Relaxed point defects in LaPd3 (P63/mmc)

Each is one defect in a periodic cell, named by the atoms that it adds and removes. Nearby atoms may have rearranged, and its site needn't be the most stable one. Unless it was free, the lattice is the bulk crystal's, which may come from another functional.

One interstitial H atom (HLa2Pd6), relaxed in r2SCAN with the lattice free:
9
Lattice="0.0002 -0.0001 5.0155 2.9788 5.1594 0 -5.9576 0 0.0002" pbc="T T T"
Pd -4.586 0.968 1.162
Pd -1.451 0.968 1.162
La -0.04 3.593 1.162
Pd -3.018 3.683 1.162
Pd -0.039 1.734 3.67
La -3.018 1.873 3.67
H -0.039 3.593 3.67
Pd -1.649 4.522 3.67
Pd 1.57 4.522 3.67
